Relaxed crystal structures

LiNiAsO4 (Pnma), relaxed in r2SCAN+U:
{"group": "Pnma", "cell": {"a": 10.295, "b": 5.909, "c": 4.861}, "sites": [["Li", "4a", 0, 0, 0], ["Ni", "4c", 0.2717, 0.25, 0.9927], ["As", "4c", 0.0935, 0.25, 0.4336], ["O", "4c", 0.0957, 0.25, 0.7782], ["O", "4c", 0.4427, 0.25, 0.2057], ["O", "8d", 0.1692, 0.0284, 0.273]]}

LiNiAsO4 (P2/c), relaxed in r2SCAN+U:
{"group": "P2/c", "cell": {"a": 5.232, "b": 5.548, "c": 5.011, "beta": 113.59}, "sites": [["Li", "2e", 0, 0.6205, 0.25], ["Ni", "2f", 0.5, 0.3713, 0.25], ["As", "2e", 0, 0.1359, 0.25], ["O", "4g", 0.1959, 0.1169, 0.0167], ["O", "4g", 0.2441, 0.3601, 0.4601]]}

LiAsO3 (R-3), relaxed in r2SCAN+U:
{"group": "R-3", "cell": {"a": 4.814, "c": 14.182}, "sites": [["Li", "6c", 0, 0, 0.3659], ["As", "6c", 0, 0, 0.1613], ["O", "18f", 0.3254, 0.035, 0.2393]]}

LiNiSbO4 (Pmc21), relaxed in r2SCAN+U:
{"group": "Pmc2_1", "cell": {"a": 3.032, "b": 10.931, "c": 8.969}, "sites": [["Li", "2a", 0, 0.3756, 0.7774], ["Li", "2b", 0.5, 0.1433, 0.256], ["Sb", "2a", 0, 0.8683, 0.4072], ["Sb", "2a", 0, 0.3777, 0.4387], ["Ni", "2b", 0.5, 0.6565, 0.568], ["Ni", "2b", 0.5, 0.1446, 0.5644], ["O", "2a", 0, 0.9094, 0.1986], ["O", "2a", 0, 0.2081, 0.1057], ["O", "2a", 0, 0.5512, 0.482], ["O", "2a", 0, 0.2003, 0.4168], ["O", "2b", 0.5, 0.5998, 0.7909], ["O", "2b", 0.5, 0.2544, 0.8662], ["O", "2b", 0.5, 0.9811, 0.4509], ["O", "2b", 0.5, 0.3509, 0.5883]]}

LiNiAsO4 (P4122), relaxed in r2SCAN+U:
{"group": "P4_122", "cell": {"a": 5.761, "c": 8.149}, "sites": [["Ni", "4a", 0, 0.2604, 0], ["Li", "4b", 0.5, 0.2681, 0], ["As", "4c", 0.247, 0.247, 0.375], ["O", "8d", 0.0036, 0.2465, 0.2528], ["O", "8d", 0.4871, 0.2469, 0.2555]]}
